Relaxed structures: Fm-3m NiSi2(110) on I4/mmm Ba4As2O(001)

4 cells of NiSi2(110) on 3 of Ba4As2O(001), with [1-10] along [1-10]; the film is strained by +1.4% and −4.4% in the plane and +1.3% along its normal. The learned potential PET-MAD placed the film on the substrate, for up to three pairs of terminations. DFT then relaxed up to 6 Å on each side of the interface, with the rest of the substrate held and the rest of the film rigid, and the same atoms of each slab alone.

The interface (18 As, 36 Ba, 28 Ni, 9 O and 56 Si atoms), relaxed in r2SCAN+rVV10:
147
Lattice="5.1361 5.1361 0 -10.2722 5.1361 0 0 0 51.2" pbc="T T F"
Ba 0.001 0.014 6.688
Ba -5.135 5.15 6.688
Ba 0.001 5.15 6.688
As -2.571 2.566 7.42
As 2.565 2.566 7.42
As -2.571 7.702 7.42
O 0.003 0.004 9.252
O -5.133 5.14 9.252
O 0.003 5.14 9.252
Ba -5.139 2.574 9.667
Ba -0.003 2.574 9.667
Ba -7.707 5.139 9.664
Ba -2.571 5.139 9.664
Ba 2.565 5.139 9.664
Ba -5.139 7.71 9.667
As -2.568 2.568 12.158
As 2.568 2.568 12.158
As -2.568 7.704 12.158
Ba 0 0 12.836
Ba -5.136 5.136 12.836
Ba 0 5.136 12.836
Ba -2.568 2.568 15.418
Ba 2.568 2.568 15.418
Ba -2.568 7.704 15.418
As 0 0 16.096
As -5.136 5.136 16.096
As 0 5.136 16.096
Ba -5.136 2.568 18.437
O -2.568 2.568 18.437
Ba 0 2.568 18.437
O 2.568 2.568 18.437
Ba -7.704 5.136 18.437
Ba -2.568 5.136 18.437
Ba 2.568 5.136 18.437
Ba -5.136 7.704 18.437
O -2.568 7.704 18.437
As 0 0 20.779
As -5.136 5.136 20.779
As 0 5.136 20.779
Ba -2.568 2.568 21.457
Ba 2.568 2.568 21.457
Ba -2.568 7.704 21.457
Ba 0 0 24.039
Ba -5.136 5.136 24.039
Ba 0 5.136 24.039
As -2.568 2.568 24.717
As 2.568 2.568 24.717
As -2.568 7.704 24.717
O -10.256 5.15 26.735
O -5.117 5.139 26.823
O 0.006 5.152 26.829
Ba 0.028 2.574 26.939
Ba -7.696 5.152 26.948
Ba -2.572 5.106 27.06
Ba 2.599 5.128 27.061
Ba -5.15 7.73 27.053
Ba -0.028 7.698 27.059
As -7.72 7.684 29.157
As -2.652 2.544 29.524
As -2.588 7.622 29.515
Ba 0.207 4.968 30.125
Ba -5.288 5.336 30.129
Ba -9.93 5.466 30.224
Si -3.063 2.473 31.931
Si -2.638 7.229 31.924
Si 1.378 3.143 32.94
Si -7.127 6.495 32.941
Ni -0.949 2.951 32.975
Ni -7.322 4.183 32.968
Si -4.835 4.189 33.02
Si -0.946 5.418 33.017
Ni 1.552 5.483 32.999
Si 3.858 5.749 33.008
Ni -4.776 6.661 33.007
Si -4.523 8.969 33.004
Si -0.036 1.99 34.831
Si -1.928 3.818 34.837
Si 2.5 4.552 34.842
Si -8.269 5.09 34.828
Si -5.706 7.626 34.845
Si -1.306 8.331 34.824
Si -3.861 5.762 34.872
Si 0.642 6.404 34.861
Ni -8.004 7.393 34.957
Ni -5.452 9.945 34.96
Ni -4.173 3.497 35.066
Ni -1.627 6.09 35.061
Si -3.214 2.562 36.841
Ni -0.94 2.866 36.847
Si 1.315 3.172 36.824
Ni -7.395 4.186 36.844
Si -5.122 4.464 36.83
Si -0.659 5.141 36.827
Si 3.879 5.742 36.822
Si -7.084 6.442 36.822
Si -2.562 7.047 36.84
Si -4.516 9.005 36.822
Ni 1.616 5.427 36.857
Ni -4.831 6.742 36.859
Si -0.027 1.948 38.744
Si -6.447 3.232 38.744
Ni -4.17 3.521 38.744
Si -1.893 3.813 38.744
Si 2.541 4.516 38.744
Si -8.313 5.097 38.744
Si -3.879 5.8 38.744
Ni -1.602 6.089 38.744
Si 0.676 6.381 38.744
Ni -8.022 7.373 38.744
Si -5.745 7.665 38.744
Ni -5.454 9.941 38.744
Si -3.223 2.578 40.64
Ni -0.958 2.88 40.641
Si 1.308 3.183 40.641
Ni -7.378 4.164 40.641
Si -5.112 4.467 40.641
Si -0.655 5.146 40.64
Ni 1.61 5.448 40.641
Si 3.877 5.751 40.641
Si -7.076 6.43 40.64
Ni -4.81 6.732 40.641
Si -2.543 7.035 40.641
Si -4.507 8.998 40.64
Ni -4.167 3.524 42.457
Ni -1.599 6.092 42.457
Ni -8.019 7.376 42.457
Ni -5.451 9.944 42.457
Si -0.019 1.946 42.609
Si -6.439 3.23 42.609
Si -1.893 3.82 42.611
Si 2.549 4.514 42.609
Si -8.313 5.104 42.611
Si -3.871 5.798 42.609
Si 0.675 6.388 42.611
Si -5.745 7.672 42.611
Ni -0.953 2.884 44.423
Ni -7.373 4.168 44.423
Ni 1.615 5.452 44.423
Ni -4.805 6.736 44.423
Si -3.292 2.654 44.527
Si 1.385 3.114 44.526
Si -5.036 4.398 44.526
Si -0.724 5.222 44.527
Si 3.953 5.682 44.526
Si -7.144 6.506 44.527
Si -2.468 6.966 44.526
Si -4.576 9.074 44.527

The strained slab of Fm-3m NiSi2(110) alone (28 Ni and 56 Si atoms), relaxed in r2SCAN+rVV10:
84
Lattice="5.1361 5.1361 0 -10.2722 5.1361 0 0 0 25.6" pbc="T T F"
Si -3.298 2.639 7.047
Si 1.372 3.113 7.047
Si -5.048 4.397 7.047
Si -0.73 5.207 7.047
Si 3.94 5.681 7.047
Si -7.15 6.492 7.047
Si -2.48 6.965 7.047
Si -4.582 9.06 7.047
Ni -0.963 2.876 7.096
Ni -7.383 4.16 7.096
Ni 1.605 5.444 7.096
Ni -4.815 6.728 7.096
Si -0.027 1.94 8.925
Si -6.447 3.224 8.925
Si -1.9 3.811 8.925
Si 2.541 4.508 8.925
Si -8.32 5.095 8.925
Si -3.879 5.793 8.925
Si 0.668 6.379 8.925
Si -5.752 7.663 8.925
Ni -4.173 3.518 9.079
Ni -1.605 6.086 9.079
Ni -8.025 7.37 9.079
Ni -5.457 9.938 9.079
Si -3.228 2.576 10.903
Ni -0.964 2.875 10.879
Si 1.301 3.175 10.903
Ni -7.384 4.159 10.879
Si -5.119 4.459 10.903
Si -0.66 5.144 10.903
Ni 1.604 5.443 10.879
Si 3.869 5.743 10.903
Si -7.08 6.428 10.903
Ni -4.816 6.728 10.879
Si -2.551 7.027 10.903
Si -4.512 8.996 10.903
Si -0.032 1.943 12.802
Si -6.452 3.227 12.802
Ni -4.175 3.516 12.802
Si -1.897 3.808 12.802
Si 2.536 4.511 12.802
Si -8.317 5.092 12.802
Si -3.884 5.795 12.802
Ni -1.606 6.084 12.802
Si 0.671 6.376 12.802
Ni -8.027 7.368 12.802
Si -5.749 7.66 12.802
Ni -5.459 9.936 12.802
Si -3.228 2.573 14.698
Ni -0.963 2.875 14.699
Si 1.304 3.177 14.699
Ni -7.383 4.159 14.699
Si -5.116 4.461 14.699
Si -0.66 5.141 14.698
Ni 1.605 5.443 14.699
Si 3.872 5.745 14.699
Si -7.08 6.425 14.698
Ni -4.815 6.727 14.699
Si -2.548 7.029 14.699
Si -4.512 8.993 14.698
Ni -4.171 3.518 16.515
Ni -1.603 6.087 16.515
Ni -8.023 7.37 16.515
Ni -5.455 9.938 16.515
Si -0.024 1.941 16.667
Si -6.444 3.225 16.667
Si -1.897 3.814 16.669
Si 2.544 4.509 16.667
Si -8.318 5.098 16.669
Si -3.876 5.793 16.667
Si 0.671 6.382 16.669
Si -5.75 7.666 16.669
Ni -0.958 2.878 18.481
Ni -7.378 4.162 18.481
Ni 1.611 5.446 18.481
Ni -4.81 6.73 18.481
Si -3.297 2.649 18.585
Si 1.38 3.109 18.584
Si -5.04 4.393 18.584
Si -0.729 5.217 18.585
Si 3.948 5.677 18.584
Si -7.149 6.501 18.585
Si -2.472 6.961 18.584
Si -4.581 9.069 18.585
